Relaxed structures: amorphous SiO2/HfO2 with an oxide layer of 75% Rb and 25% Sn

Each slab has the added oxide between SiO2 below and HfO2 above. Learned potentials melted, quenched and relaxed it. DFT then relaxed only its middle, for up to 12 steps.

A slab (Hf24O103Rb6Si24Sn2), relaxed in r2SCAN:
159
Lattice="10.5 0 0 0 10.5 0 0 0 29" pbc="T T F"
O 4.819 0.511 5.083
O 2.461 5.691 5.246
O 5.513 8.206 5.235
O 1.726 8.403 5.35
O 10.147 10.12 5.323
O 2.208 0.648 5.411
O 3.628 3.132 5.437
O 5.112 5.533 5.423
O 7.657 6.452 5.388
O 7.354 10.024 5.351
O 10.402 6.494 5.617
Si 5.764 9.775 5.678
Si 3.611 1.467 5.759
Si 3.704 4.766 5.849
Si 6.106 6.777 5.827
Si 1.202 9.896 5.829
Si 1.471 6.856 5.884
Si 8.765 9.824 6.167
Si 8.962 6.721 6.359
O 8.879 8.307 6.763
O 5.441 9.821 7.285
O 8.666 0.412 7.357
O 3.866 1.414 7.36
O 6.324 6.992 7.432
O 1.096 9.805 7.434
O 8.414 3.063 7.505
O 3.632 4.993 7.47
O 1.766 6.825 7.493
O 8.94 5.704 7.638
Si 5.03 0.634 8.177
O 6.371 1.542 8.227
Si 7.987 1.631 8.154
Si 3.048 6.274 8.315
Si 8.961 4.293 8.435
O 4.09 7.516 8.513
O 0.253 1.417 8.796
O 0.04 3.918 8.795
Si 5.646 7.089 8.878
Si 0.762 10.389 8.892
O 5.698 5.543 9.41
O 4.651 0.16 9.661
Si 0.554 2.708 9.723
O 10.164 9.495 9.66
O 2.107 10.438 9.742
O 8.188 1.681 9.767
O 2.676 5.746 9.835
O 8.293 4.346 9.888
O 6.383 7.972 10.02
O 2.022 2.75 10.293
Si 3.376 0.117 10.678
Si 8.06 2.938 10.822
Si 6.04 5.008 10.898
O 9.983 2.842 11.021
O 6.444 3.444 11.053
O 8.709 8.118 11.286
Si 9.879 9.252 11.255
Si 3.061 5.473 11.411
Rb 10.286 5.78 11.428
Si 7.129 7.645 11.507
O 3.588 1.421 11.63
O 7.151 5.984 11.599
O 3.397 9.265 11.577
O 4.634 5.196 11.707
Rb 6.437 0.225 11.831
O 0.754 8.562 11.798
O 9.431 0.137 11.951
Si 2.324 2.476 12.034
O 2.302 4.229 12.12
O 1.037 1.444 12.205
O 2.6 6.808 12.231
O 8.22 2.309 12.332
Si 9.878 1.691 12.393
Si 2.273 8.412 12.396
O 6.491 8.283 12.768
Rb 5.409 2.962 13.684
O 2.694 2.466 13.75
O 2.289 8.854 13.928
O 9.987 2.122 13.991
O 9.504 9.046 14.399
Sn 1.199 2.178 14.989
Rb 8.105 6.838 15.071
Sn 0.728 9.035 15.172
Rb 3.166 5.678 15.316
Rb 8.328 0.693 15.552
O 1.057 0.413 15.947
O 1.064 3.795 16.016
O 5.919 3.839 16.03
O 1.057 7.373 16.099
O 10.028 2.107 17.774
Hf 6.171 4.168 17.836
O 10.144 5.624 17.846
O 4.897 5.886 17.833
O 10.156 9.185 17.784
O 7.08 2.017 17.925
O 2.136 2.098 17.898
O 2.164 5.609 17.937
O 7.433 5.847 17.862
O 4.944 9.11 17.904
O 7.437 9.142 17.907
O 2.141 9.197 17.944
Hf 0.811 3.919 18.044
Hf 0.87 7.353 18.104
Hf 0.82 0.403 18.186
Hf 6.219 0.25 18.365
Hf 6.074 7.45 18.411
O 4.564 3.708 19.065
O 4.577 0.602 19.396
Hf 8.703 2.204 19.369
Hf 3.508 5.643 19.381
Hf 8.791 5.625 19.405
Hf 8.857 9.118 19.418
Hf 3.46 9.157 19.394
Hf 3.307 2.205 19.482
O 9.848 0.423 19.645
O 9.893 3.852 19.607
O 9.909 7.397 19.624
O 7.39 3.933 19.785
O 2.155 7.394 19.824
O 4.645 7.42 19.805
O 7.348 0.318 19.938
O 2.073 0.392 19.894
O 2.104 3.912 19.878
O 7.393 7.432 19.934
O 3.274 2.149 21.542
O 3.269 5.647 21.541
O 3.275 9.162 21.543
O 8.527 2.149 21.56
O 8.522 5.653 21.559
O 8.53 9.159 21.56
O 0.744 2.149 21.747
O 0.742 5.648 21.743
O 5.996 5.653 21.746
O 0.747 9.151 21.748
O 6.001 2.151 21.752
O 6.002 9.154 21.751
Hf 1.862 0.401 22.029
Hf 7.116 0.402 22.046
Hf 1.858 3.899 22.026
Hf 7.112 3.902 22.042
Hf 1.857 7.4 22.024
Hf 7.111 7.402 22.043
Hf 9.778 2.147 23.143
Hf 4.521 2.15 23.133
Hf 9.776 5.647 23.142
Hf 4.52 5.65 23.13
Hf 9.781 9.149 23.143
Hf 4.524 9.154 23.131
O 3.23 0.406 23.504
O 8.485 0.401 23.522
O 3.227 3.902 23.499
O 8.48 3.9 23.516
O 3.228 7.403 23.494
O 8.481 7.402 23.516
O 0.428 0.398 23.563
O 5.671 0.401 23.565
O 0.423 3.898 23.561
O 5.667 3.904 23.56
O 0.424 7.395 23.558
O 5.666 7.401 23.562

A slab (Hf24O103Rb6Si24Sn2), relaxed in r2SCAN:
159
Lattice="10.5 0 0 0 10.5 0 0 0 29" pbc="T T F"
O 3.666 2.724 5.139
O 3.032 5.545 5.063
O 1.016 7.548 5.097
O 10.329 9.98 5.288
O 8.821 7.913 5.364
O 4.324 0.111 5.524
O 6.169 8.656 5.488
O 1.853 0.997 5.671
O 6.963 6.157 5.728
Si 2.386 6.914 5.745
O 3.54 8.05 5.725
O 9.912 2.078 5.784
Si 3.625 4.202 5.829
Si 10.304 8.427 5.766
Si 3.38 1.358 5.991
Si 7.364 7.682 6.031
Si 0.332 0.782 6.106
Si 4.714 9.126 6.069
O 7.902 3.769 6.216
O 5.187 4.408 6.196
O 10.488 4.592 6.508
Si 6.7 4.818 6.574
Si 9.413 3.357 6.651
O 2.556 3.998 7.052
O 1.871 6.428 7.228
O 10.494 8.426 7.396
Si 1.29 4.928 7.464
O 3.558 1.579 7.598
O 7.48 7.823 7.631
O 0.295 0.471 7.71
O 4.841 9.188 7.67
O 9.469 2.91 8.212
O 6.757 5.049 8.185
Si 10.331 9.633 8.485
O 4.723 3.605 8.812
Si 4.33 2.049 8.923
O 0.62 4.811 8.921
O 8.801 9.709 8.989
O 5.533 0.922 9.06
Si 7.807 8.41 9.085
Si 5.181 9.809 9.118
Si 5.583 4.882 9.331
O 4.376 5.999 9.442
Si 10.133 3.633 9.483
O 6.465 9.037 9.723
O 0.825 9.286 9.709
O 8.488 7.273 9.988
O 3.977 9.621 10.159
O 3.447 1.911 10.261
O 0.612 2.676 10.366
O 8.999 4.143 10.488
O 2.258 7.137 10.543
O 2.464 4.514 10.705
Si 3.292 5.913 10.686
O 6.185 4.719 10.824
Si 1.296 8.37 10.964
Rb 7.486 1.142 11.523
Si 1.429 3.554 11.493
Si 8.913 7.317 11.569
O 10.459 7.84 11.695
Si 3.768 9.611 11.785
Si 3.675 2.059 11.861
O 4.143 5.788 12.047
O 2.177 9.295 11.975
Si 9.18 4.355 12.13
O 4.814 3.118 12.272
Si 5.378 4.729 12.308
O 8.785 5.923 12.338
O 7.952 8.383 12.266
O 4.098 0.594 12.402
O 0.337 4.356 12.355
O 4.737 8.53 12.431
O 2.234 2.523 12.463
O 8.476 3.263 13
Sn 6.384 8.485 13.494
O 6.077 5.03 13.662
O 6.884 10.24 14.177
Rb 10.215 1.618 14.483
Rb 5.878 2.325 14.716
Rb 9.657 8.373 14.837
O 6.621 7.762 15.237
Rb 8.261 4.439 15.796
O 4.494 9.737 15.786
O 1.49 8.069 15.939
O 1.368 0.732 16.337
O 7.813 0.974 16.303
Hf 6.401 9.729 16.25
Sn 2.583 9.611 16.488
Rb 4.44 6.428 16.678
O 9.654 6.588 16.812
O 10.109 3.228 17.792
O 6.807 8.388 17.769
O 6.048 0.301 18.027
Hf 0.892 7.193 17.972
O 3.141 0.295 18.058
O 2.962 2.872 18.136
O 6.201 2.853 18.093
O 2.736 8.274 18.061
Hf 1.127 1.705 18.154
O 9.846 8.656 18.18
O 9.812 0.821 18.337
Hf 7.911 1.483 18.261
Hf 8.418 7.098 18.315
O 1.937 5.542 18.379
O 7.635 5.263 18.596
Hf 4.569 1.588 18.678
O 4.67 5.263 19.095
O 10.019 6.136 19.316
Hf 9.796 4.186 19.506
Hf 2.921 4.328 19.537
Hf 6.256 4.237 19.604
O 1.279 0.366 19.728
Hf 6.275 9.335 19.652
Hf 2.925 9.448 19.711
Hf 9.966 9.835 19.729
O 7.923 0.135 19.781
O 8.129 3.007 19.993
O 1.055 3.2 20.02
O 4.637 0.237 20.118
O 7.945 8.06 20.13
O 4.615 8.206 20.121
O 1.105 8.288 20.071
O 4.586 2.95 20.186
O 2.822 4.127 21.763
O 6.318 4.126 21.766
O 9.813 4.128 21.767
O 2.824 9.382 21.761
O 6.327 9.376 21.77
O 9.817 9.38 21.766
O 2.825 6.857 21.946
O 2.82 1.606 21.956
O 6.318 1.599 21.956
O 9.817 1.603 21.955
O 6.327 6.852 21.958
O 9.821 6.855 21.958
Hf 1.068 2.723 22.248
Hf 4.571 2.724 22.25
Hf 8.066 2.722 22.248
Hf 1.074 7.975 22.244
Hf 4.578 7.975 22.245
Hf 8.074 7.975 22.256
Hf 2.821 0.14 23.345
Hf 9.819 0.139 23.347
Hf 2.821 5.392 23.34
Hf 6.32 5.387 23.348
Hf 9.818 5.389 23.347
Hf 6.32 0.138 23.351
O 1.069 4.103 23.712
O 4.571 4.101 23.718
O 8.068 4.098 23.718
O 8.075 9.35 23.727
O 1.076 9.351 23.712
O 4.572 9.351 23.714
O 1.069 1.292 23.775
O 4.569 1.292 23.779
O 8.068 1.29 23.776
O 1.075 6.542 23.769
O 4.569 6.543 23.77
O 8.071 6.54 23.783

A slab (Hf24O103Rb6Si24Sn2), relaxed in r2SCAN:
159
Lattice="10.5 0 0 0 10.5 0 0 0 29" pbc="T T F"
O 9.397 2.346 5.069
O 0.727 4.237 5.103
O 8.346 4.826 5.076
O 1.41 1.772 5.539
Si 9.644 3.925 5.471
O 10.32 10.194 5.56
O 3.377 3.662 5.746
O 6.551 6.678 5.683
Si 10.37 1.303 5.855
Si 1.814 3.294 5.949
O 2.364 9.515 6.064
Si 7.235 5.285 6.192
O 6.019 4.172 6.338
O 4.699 8.564 6.288
Si 0.819 9.331 6.515
O 4.219 6.012 6.607
Si 4.443 4.417 6.73
Si 5.361 7.169 6.675
O 0.429 7.787 6.843
O 9.6 4.135 7.058
Si 3.451 9.07 7.192
O 9.992 1.498 7.436
O 1.483 3.366 7.547
O 7.773 5.666 7.702
O 2.749 7.837 8.03
O 0.869 9.965 8.015
Si 0.24 4.218 8.176
Si 1.226 7.245 8.192
O 5.928 7.349 8.202
O 4.053 10.207 8.195
O 4.112 3.984 8.255
O 0.948 5.666 8.288
Si 10.428 0.563 8.69
Si 7.306 6.748 8.852
O 3.171 1.722 9.002
O 5.856 1.282 9.239
O 8.307 7.969 9.203
O 9.069 10.435 9.324
Si 4.331 0.664 9.38
Si 3.548 3.178 9.527
O 10.281 3.76 9.674
O 0.857 7.747 9.692
O 0.678 1.396 9.841
O 2.225 3.775 10.203
O 6.934 6.147 10.303
Si 8.533 9.216 10.264
O 6.989 3.642 10.361
Si 6.141 2.281 10.505
Si 0.894 2.849 10.5
Rb 4.252 7.407 10.469
O 4.599 2.813 10.713
O 4.129 10.32 10.697
Si 0.832 8.542 11.125
O 7.199 9.5 11.139
Si 6.659 4.915 11.345
O 9.749 8.912 11.303
O 1.875 9.713 11.321
O 6.777 1.483 11.715
O 5.077 4.999 11.738
O 0.906 2.709 12.104
Si 3.478 10.14 12.216
O 1.114 7.485 12.341
Si 6.614 10.494 12.378
O 7.496 4.968 12.693
Rb 10.157 5.266 12.734
O 5.095 10.268 12.831
O 2.78 0.945 12.918
O 3.146 6.043 12.877
O 3.402 8.642 12.952
Si 4.185 4.819 13.126
Si 2.049 2.338 13.288
O 3.213 3.506 13.264
Si 2.429 7.416 13.32
O 7.525 10.396 13.682
Rb 10.277 10.007 14.255
O 5.172 5.029 14.371
O 6.273 2.452 14.548
O 9.094 3.755 14.574
Sn 7.137 4.189 14.603
O 1.243 2.199 14.666
O 2.095 7.398 14.86
O 9.487 7.097 15.224
Hf 6.907 0.809 15.435
Rb 5.055 7.82 15.603
Hf 10.247 3.028 15.942
O 0.915 4.748 15.885
O 5.195 0.06 16.052
O 8.748 1.546 16.118
Hf 0.646 6.678 16.089
Rb 3.92 3.024 16.157
O 7.914 9.668 16.317
O 7.279 4.58 16.5
Hf 8.734 8.034 16.95
O 0.445 8.711 16.879
O 7.288 6.888 17.677
O 3.312 9.028 17.667
O 6.698 1.228 17.835
O 9.992 6.45 17.819
O 0.082 1.019 17.895
O 9.747 3.568 17.866
Sn 8.609 0.413 17.978
O 3.051 1.084 17.992
Hf 4.767 10.361 18.008
Hf 8.335 5.051 18.125
Hf 1.592 9.953 18.14
Rb 3.228 5.931 18.558
O 8.903 9.013 18.747
O 5.943 9.055 18.834
O 4.786 3.316 18.956
O 1.657 3.479 19.222
Hf 0.038 2.4 19.53
O 7.576 3.946 19.472
Hf 3.19 2.297 19.614
Hf 6.458 2.371 19.563
Hf 6.65 7.443 19.642
Hf 10.408 7.434 19.703
O 1.18 8.917 19.652
O 8.537 1.319 19.817
O 4.909 0.936 20.003
O 5.237 6.266 20.04
O 8.49 6.406 19.999
O 1.452 1.04 20.067
O 1.215 6.14 20.117
O 3.214 2.237 21.696
O 6.714 2.238 21.697
O 10.208 2.241 21.698
O 3.213 7.488 21.708
O 6.714 7.49 21.709
O 10.206 7.492 21.71
O 3.216 4.963 21.9
O 6.717 4.964 21.901
O 10.216 4.965 21.904
O 3.215 10.21 21.893
O 6.716 10.21 21.896
O 10.215 10.212 21.896
Hf 1.465 0.826 22.179
Hf 4.967 0.825 22.179
Hf 8.465 0.828 22.182
Hf 1.465 6.078 22.193
Hf 4.967 6.077 22.193
Hf 8.465 6.081 22.196
Hf 3.216 3.488 23.282
Hf 6.717 3.487 23.284
Hf 10.216 3.489 23.285
Hf 3.215 8.744 23.288
Hf 6.715 8.743 23.291
Hf 10.214 8.745 23.292
O 1.464 2.195 23.65
O 4.965 2.194 23.651
O 8.464 2.196 23.657
O 1.469 4.636 23.716
O 4.966 4.635 23.715
O 8.467 4.636 23.717
O 1.462 7.449 23.663
O 4.964 7.448 23.665
O 8.463 7.449 23.671
O 1.466 9.891 23.71
O 4.964 9.89 23.711
O 8.465 9.892 23.713

A slab (Hf24O103Rb6Si24Sn2), relaxed in r2SCAN:
159
Lattice="10.5 0 0 0 10.5 0 0 0 30" pbc="T T F"
O 6.332 1.3 5.437
O 9.19 0.723 5.458
O 3.861 0.31 5.601
O 1.359 10.039 5.684
O 3.289 8.157 5.864
O 3.444 5.372 6.017
Si 7.74 1.018 6.211
Si 2.856 9.693 6.247
Si 10.483 0.13 6.329
Si 4.929 1.329 6.291
O 4.402 2.863 6.371
Si 3.821 6.833 6.643
O 5.456 6.79 6.66
O 7.414 4.981 6.93
O 1.947 3.514 7.016
Si 3.469 4.04 6.966
O 8.003 7.577 7.026
O 7.447 10.14 6.993
O 0.426 1.409 7.199
O 7.867 2.301 7.198
O 9.841 3.925 7.164
O 9.927 9.384 7.202
Si 6.879 6.454 7.355
Si 0.567 2.962 7.59
Si 8.284 3.799 7.626
Si 8.409 9.022 7.631
O 5.157 0.792 7.824
O 3.045 9.826 7.877
O 3.082 6.84 8.121
O 3.98 4.497 8.471
O 5.314 8.679 8.645
Si 4.472 10.071 8.65
O 6.716 6.516 8.974
O 0.556 2.949 9.209
O 8.104 3.951 9.218
O 8.279 9.181 9.223
Si 3.349 5.776 9.303
Si 5.674 7.497 9.748
O 1.929 5.594 9.999
O 8.897 6.684 9.997
O 2.676 1.791 10.21
O 4.304 10.344 10.226
Si 8.593 5.082 10.35
O 4.424 6.586 10.254
Si 8.217 8.102 10.442
Rb 1.325 8.519 10.414
Si 1.243 2.463 10.623
O 6.647 8.048 10.918
O 10.02 4.699 10.963
Si 3.59 0.913 11.224
O 7.373 5.067 11.402
Si 1.054 5.173 11.371
O 0.478 1.367 11.572
O 1.653 3.673 11.632
O 9.158 8.725 11.562
O 4.687 1.832 11.972
O 2.608 0.062 12.207
O 7.464 2.015 12.313
O 1.177 6.287 12.447
Si 5.952 2.335 12.846
Si 1.18 0.646 12.928
Si 6.979 5.088 12.961
Si 9.242 9.158 13.118
O 5.841 3.946 13.163
O 0.247 9.78 13.222
O 6.553 6.589 13.531
O 8.053 10.156 13.485
Si 7.826 1.255 13.803
O 8.352 5.13 13.899
O 9.057 7.797 13.993
O 1.512 1.414 14.231
O 6.176 1.457 14.215
Si 7.966 6.668 14.44
Rb 0.266 3.849 14.566
Rb 1.831 7.869 14.62
O 8.918 1.853 14.709
O 7.628 6.787 15.986
Rb 4.391 2.092 16.328
O 10.491 5.958 16.536
Rb 10.381 0.699 16.7
Rb 5.078 6.059 16.852
O 6.326 3.722 17.411
O 2.728 7.709 17.387
O 2.679 4.464 17.452
Sn 8.857 6.651 17.536
O 9.736 8.42 17.642
Hf 1.597 6.116 17.686
O 8.741 5.155 18.871
O 7.597 7.359 19.025
O 1.15 9.986 19.149
O 4.63 9.987 19.127
O 1.001 2.325 19.229
O 4.459 2.254 19.16
Hf 6.194 3.493 19.242
O 0.992 4.846 19.278
O 4.547 4.781 19.308
O 1.15 7.362 19.324
O 8.03 9.989 19.319
O 8.166 2.46 19.353
Hf 2.846 3.662 19.442
O 4.664 7.497 19.366
Hf 2.9 8.724 19.428
Sn 9.892 9.007 19.532
Hf 9.867 3.575 19.724
Hf 6.275 8.876 19.701
Hf 4.555 0.948 20.748
O 6.511 5.032 20.736
Hf 8.093 6.209 20.745
Hf 1.167 0.941 20.755
Hf 8.03 1 20.803
Hf 4.644 6.125 20.808
Hf 1.079 6.144 20.91
O 2.864 10.28 20.92
O 2.805 5.046 21
O 9.875 10.414 20.993
O 9.748 7.634 21.082
O 6.282 10.302 21.109
O 2.82 2.339 21.196
O 6.279 2.282 21.189
O 9.787 5.028 21.181
O 2.832 7.592 21.215
O 9.857 2.347 21.307
O 6.397 7.572 21.29
O 1.082 1.205 22.91
O 4.578 1.206 22.911
O 8.081 1.205 22.911
O 1.082 6.456 22.914
O 4.579 6.455 22.915
O 8.078 6.457 22.915
O 1.079 3.726 23.102
O 4.58 3.727 23.107
O 8.08 3.727 23.105
O 1.079 8.976 23.105
O 4.582 8.979 23.104
O 8.079 8.977 23.108
Hf 2.829 2.609 23.395
Hf 6.329 2.61 23.395
Hf 9.829 2.609 23.395
Hf 2.83 7.859 23.398
Hf 6.328 7.858 23.401
Hf 9.829 7.859 23.399
Hf 1.08 5.192 24.493
Hf 4.579 5.193 24.496
Hf 8.08 5.193 24.494
Hf 1.08 10.444 24.491
Hf 4.581 10.444 24.493
Hf 8.08 10.442 24.494
O 2.828 1.233 24.868
O 6.33 1.227 24.863
O 9.829 1.229 24.864
O 2.827 4.042 24.922
O 6.33 4.038 24.924
O 9.83 4.04 24.922
O 2.829 6.483 24.87
O 6.326 6.478 24.87
O 9.83 6.48 24.868
O 2.831 9.293 24.921
O 6.329 9.287 24.929
O 9.83 9.289 24.926

A slab (Hf24O103Rb6Si24Sn2), relaxed in r2SCAN:
159
Lattice="10.5 0 0 0 10.5 0 0 0 29" pbc="T T F"
O 3.067 4.83 5.07
O 4.667 7.1 5.139
O 5.625 4.54 5.19
O 2.52 8.545 5.266
O 5.421 1.825 5.451
O 1.335 2.779 5.48
O 0.708 10.421 5.523
Si 4.436 5.567 5.584
O 0.04 7.7 5.6
O 4.965 9.688 5.583
O 9.241 5.176 5.711
O 7.597 3.036 5.949
Si 4.02 8.399 5.875
O 3.071 0.876 5.972
Si 1.106 8.886 5.983
Si 1.522 1.25 6.086
Si 5.995 3.208 6.055
Si 2.011 4.146 6.112
Si 4.64 0.647 6.217
Si 10.241 6.297 6.378
O 1.077 5.396 6.566
Si 8.636 4.002 6.68
O 4.352 5.691 7.205
O 9.753 3.099 7.421
O 2.792 3.655 7.466
O 3.855 8.33 7.504
O 1.115 1.322 7.631
O 5.402 3.393 7.579
O 1.316 8.785 7.61
O 5.012 0.699 7.801
O 7.817 4.798 7.836
O 9.558 6.74 7.798
Si 4.153 4.334 8.064
Rb 8.008 9.799 8.249
Si 10.461 2.067 8.439
Si 2.661 8.774 8.527
Si 8.626 5.834 8.766
O 2.919 10.238 9.098
Si 4.266 0.601 9.252
O 9.444 1.26 9.297
O 1.099 2.881 9.514
O 3.603 4.422 9.554
O 7.675 6.885 9.562
O 2.507 7.791 9.794
O 3.665 1.94 9.895
O 9.447 5.033 9.946
Si 2.592 3.187 10.076
O 5.357 10.261 10.115
O 9.401 8.768 10.401
Si 8.283 7.796 10.848
Rb 0.694 0.071 11.111
O 7.302 4.436 11.3
Si 8.763 5.084 11.427
Si 2.831 7.775 11.431
Si 5.562 9.275 11.409
O 4.445 8.142 11.51
O 6.992 8.571 11.465
O 2.468 3.586 11.649
O 5.807 2.456 11.726
O 4.771 4.95 11.763
O 2.57 6.224 11.932
O 8.735 6.611 11.948
Si 6.007 4.039 12.179
Si 3.27 4.831 12.36
O 2.033 8.729 12.375
O 9.524 4.176 12.58
O 5.537 10.328 12.654
Si 5.773 1.405 12.961
Sn 9.088 2.33 13.075
O 7.405 1.389 13.481
O 0.356 1.774 13.593
O 6.207 4.138 13.77
O 4.545 1.761 13.925
O 3.303 4.611 13.967
Rb 0.78 6.75 14.101
Rb 3.417 9.82 14.643
O 0.306 10.091 14.951
Sn 4.584 3.467 15.059
Si 0.407 1.22 15.215
Rb 7.649 9.854 15.379
Rb 8.26 4.639 15.614
O 1.839 1.562 15.841
O 9.554 1.858 15.849
O 6.044 2.607 16.001
O 9.667 8.128 16.211
O 1.839 8.33 16.255
Si 0.42 9.143 16.324
O 3.666 3.535 16.831
O 0.293 10.347 17.476
O 10.431 5.587 17.569
O 4.242 0.995 17.704
O 4.285 8.712 17.678
O 7.572 0.733 17.757
Hf 2.458 2.123 17.785
O 7.77 3.272 17.822
O 7.448 6.019 17.793
O 4.172 6.177 17.76
O 7.441 8.527 17.75
Hf 6.033 2.074 17.889
O 0.563 2.924 17.866
Hf 9.297 2.014 18.063
Hf 9.222 7.254 18.084
Hf 2.575 7.538 18.05
Hf 5.84 7.414 18.281
O 0.622 7.935 18.42
O 2.487 3.59 19.243
O 5.673 3.622 19.177
Hf 0.504 4.617 19.184
Hf 4.146 10.119 19.239
Hf 7.607 4.672 19.319
Hf 4.031 4.827 19.27
Hf 7.558 9.921 19.317
Hf 0.566 9.703 19.418
O 2.248 0.843 19.464
O 2.537 8.871 19.55
O 9.34 3.501 19.626
O 2.296 6.093 19.634
O 9.202 8.756 19.578
O 9.404 0.777 19.694
O 5.86 0.872 19.738
O 5.81 8.83 19.698
O 9.249 6.036 19.795
O 5.829 6.096 19.813
O 0.57 4.968 21.41
O 4.067 4.966 21.412
O 7.567 4.967 21.41
O 0.568 10.218 21.408
O 4.067 10.216 21.41
O 7.568 10.217 21.407
O 0.57 2.245 21.603
O 4.069 2.244 21.604
O 7.568 2.244 21.602
O 0.569 7.494 21.604
O 4.069 7.493 21.607
O 7.569 7.493 21.603
Hf 2.318 1.131 21.893
Hf 5.818 1.131 21.892
Hf 9.319 1.132 21.892
Hf 2.318 6.38 21.895
Hf 5.818 6.38 21.895
Hf 9.319 6.381 21.894
Hf 0.569 3.716 22.993
Hf 4.069 3.716 22.994
Hf 7.569 3.716 22.993
Hf 0.569 8.968 22.993
Hf 4.07 8.966 22.994
Hf 7.569 8.966 22.991
O 2.32 2.569 23.418
O 5.819 2.571 23.418
O 9.318 2.569 23.416
O 2.316 5.011 23.37
O 5.818 5.012 23.369
O 9.318 5.01 23.366
O 2.319 7.82 23.419
O 5.82 7.821 23.417
O 9.319 7.819 23.418
O 2.316 10.261 23.367
O 5.819 10.262 23.366
O 9.317 10.261 23.364

A slab (Hf24O103Rb6Si24Sn2), relaxed in r2SCAN:
159
Lattice="10.5 0 0 0 10.5 0 0 0 29" pbc="T T F"
O 4.816 9.271 5.08
O 5.303 1.534 5.207
O 2.946 6.941 5.304
O 7.318 10.379 5.292
O 1.127 8.597 5.395
O 5.71 4.229 5.508
Si 5.718 0.02 5.654
O 1.994 0.681 5.724
O 5.503 6.865 5.788
Si 4.252 7.87 5.796
O 0.053 6.23 5.871
O 7.854 5.862 6.006
Si 1.434 7.113 5.989
O 9.991 10.393 5.998
Si 5.011 2.874 6.089
O 3.381 3.003 6.055
O 0.699 2.908 6.164
Si 1.025 9.971 6.223
Si 8.499 0.38 6.304
O 8.59 2.023 6.281
Si 6.28 5.552 6.295
Si 2.096 2.129 6.48
Si 9.253 5.872 6.839
Si 9.8 2.844 7.011
O 5.594 0.103 7.277
O 3.852 8.416 7.263
O 9.397 4.352 7.377
O 5.571 2.79 7.633
O 1.685 7.072 7.609
O 8.112 10.235 7.747
O 1.512 9.627 7.753
O 6.005 5.307 7.896
O 2.183 1.842 8.085
O 9.069 6.907 8.102
Si 2.499 8.381 8.145
O 10.091 1.973 8.348
Si 6.66 10.375 8.459
Si 5.738 3.947 8.772
O 6.323 8.951 9.129
Si 0.96 1.838 9.182
O 4.149 4.154 9.248
O 6.85 1.008 9.597
O 3.107 8.355 9.613
Si 9.373 6.876 9.73
O 0.893 3.127 10.122
O 9.92 5.385 10.104
O 0.958 0.579 10.189
O 6.564 3.812 10.17
O 0.158 7.799 10.194
O 7.956 7.417 10.5
Si 6.704 8.509 10.625
Si 3.667 4.706 10.688
Si 0.561 4.491 10.886
O 2.101 5.075 10.89
O 4.277 6.193 10.878
Si 3.76 7.709 10.945
Si 7.499 0.87 11.096
O 9.084 1.058 11.321
O 5.214 8.365 11.341
O 7.244 9.797 11.481
Si 0.158 0.583 11.663
O 4.434 3.664 11.724
Si 0.81 8.05 11.698
Si 6.114 3.503 11.778
O 2.479 8.041 11.924
O 6.549 1.887 11.961
O 0.183 9.484 12.103
Rb 3.486 0.888 12.201
O 0.043 4.323 12.382
O 0.918 1.393 12.745
O 0.258 6.946 12.701
O 6.679 4.299 13.001
Si 10.411 5.501 13.542
Rb 8.38 8.44 13.523
O 8.877 5.765 13.913
O 6.361 6.983 14.646
O 0.965 5.299 14.69
Sn 7.181 5.137 14.93
Rb 0.353 2.498 15.15
Rb 3.561 6.604 15.055
Rb 6.305 1.691 15.367
O 8.293 3.7 15.861
O 5.413 4.455 15.861
Rb 0.038 7.583 15.89
O 8.216 9.327 16.107
Sn 6.765 7.869 16.415
O 5.362 9.312 16.411
O 8.058 6.244 16.624
O 3.117 3.344 17.71
O 10.435 3.325 17.723
Hf 8.687 4.508 17.669
O 5.645 6.621 17.658
O 10.326 0.635 17.801
Hf 4.857 4.622 17.798
O 6.797 0.937 17.903
O 10.419 5.842 17.928
O 3.043 5.867 17.859
O 2.988 8.624 17.876
O 3.115 0.583 17.978
Hf 8.463 10.137 17.964
O 6.778 4.023 18.21
Hf 4.748 9.831 18.227
Hf 1.523 4.504 18.308
O 10.008 8.697 18.356
O 7.174 8.657 18.503
Hf 1.385 9.792 18.494
Hf 3.27 2.026 19.407
Hf 10.238 2.009 19.401
Hf 6.749 2.242 19.439
O 4.913 3.161 19.442
Hf 3.194 7.196 19.406
O 8.618 3.188 19.487
Hf 6.469 7.051 19.49
Hf 10.279 7.073 19.495
O 4.851 8.405 19.667
O 1.497 3.112 19.76
O 8.39 6.197 19.784
O 1.475 8.318 19.848
O 8.545 0.608 19.873
O 4.951 0.665 19.88
O 1.468 5.814 19.944
O 4.864 5.812 19.917
O 1.412 0.596 19.958
O 3.191 1.796 21.57
O 6.686 1.792 21.572
O 10.191 1.791 21.576
O 3.193 7.045 21.578
O 6.688 7.042 21.581
O 10.188 7.041 21.581
O 3.185 4.519 21.773
O 6.687 4.518 21.772
O 10.191 4.514 21.772
O 3.187 9.77 21.776
O 6.689 9.764 21.771
O 10.188 9.766 21.767
Hf 1.437 0.382 22.057
Hf 4.939 0.379 22.058
Hf 8.438 0.38 22.058
Hf 1.438 5.63 22.065
Hf 4.937 5.632 22.066
Hf 8.44 5.631 22.063
Hf 3.188 3.042 23.158
Hf 6.686 3.044 23.156
Hf 10.189 3.045 23.159
Hf 3.188 8.295 23.162
Hf 6.689 8.293 23.163
Hf 10.189 8.298 23.16
O 1.446 1.749 23.531
O 4.94 1.749 23.53
O 8.431 1.752 23.528
O 1.444 7.002 23.534
O 4.939 6.999 23.54
O 8.44 7.001 23.536
O 1.436 4.189 23.591
O 4.934 4.189 23.586
O 8.44 4.191 23.583
O 1.434 9.443 23.585
O 4.939 9.439 23.584
O 8.439 9.443 23.584
